Relaxed crystal structures

ThMn2 (Fd-3m), relaxed in r2SCAN:
{"group": "Fd-3m", "origin": 2, "cell": {"a": 7.9}, "sites": [["Th", "8a", 0.125, 0.125, 0.125], ["Mn", "16d", 0.5, 0.5, 0.5]]}

ThMnGe2 (Cmcm), relaxed in r2SCAN:
{"group": "Cmcm", "cell": {"a": 4.153, "b": 18.941, "c": 4.142}, "sites": [["Th", "4c", 0, 0.1, 0.25], ["Mn", "4c", 0, 0.751, 0.25], ["Ge", "4c", 0, 0.4633, 0.25], ["Ge", "4c", 0, 0.3255, 0.25]]}

ThMn2CuGe (I4mm), relaxed in r2SCAN:
{"group": "I4mm", "cell": {"a": 4.106, "c": 11.009}, "sites": [["Th", "2a", 0, 0, 0], ["Mn", "4b", 0, 0.5, 0.2459], ["Ge", "2a", 0, 0, 0.3895], ["Cu", "2a", 0, 0, 0.609]]}

ThMn2GaGe (P4/nmm), relaxed in r2SCAN:
{"group": "P4/nmm", "origin": 2, "cell": {"a": 4.176, "c": 10.93}, "sites": [["Th", "2c", 0.25, 0.25, 0.747], ["Mn", "2a", 0.75, 0.25, 0], ["Mn", "2b", 0.75, 0.25, 0.5], ["Ge", "2c", 0.25, 0.25, 0.1335], ["Ga", "2c", 0.25, 0.25, 0.3664]]}

ThMn2AlGe (P4/nmm), relaxed in r2SCAN:
{"group": "P4/nmm", "origin": 2, "cell": {"a": 4.198, "c": 10.963}, "sites": [["Th", "2c", 0.25, 0.25, 0.7454], ["Mn", "2a", 0.75, 0.25, 0], ["Mn", "2b", 0.75, 0.25, 0.5], ["Ge", "2c", 0.25, 0.25, 0.1343], ["Al", "2c", 0.25, 0.25, 0.367]]}

ThMnFe (Imma), relaxed in r2SCAN:
{"group": "Imma", "cell": {"a": 5.304, "b": 5.424, "c": 7.674}, "sites": [["Th", "4e", 0, 0.25, 0.622], ["Mn", "4a", 0, 0, 0], ["Fe", "4c", 0.25, 0.25, 0.25]]}
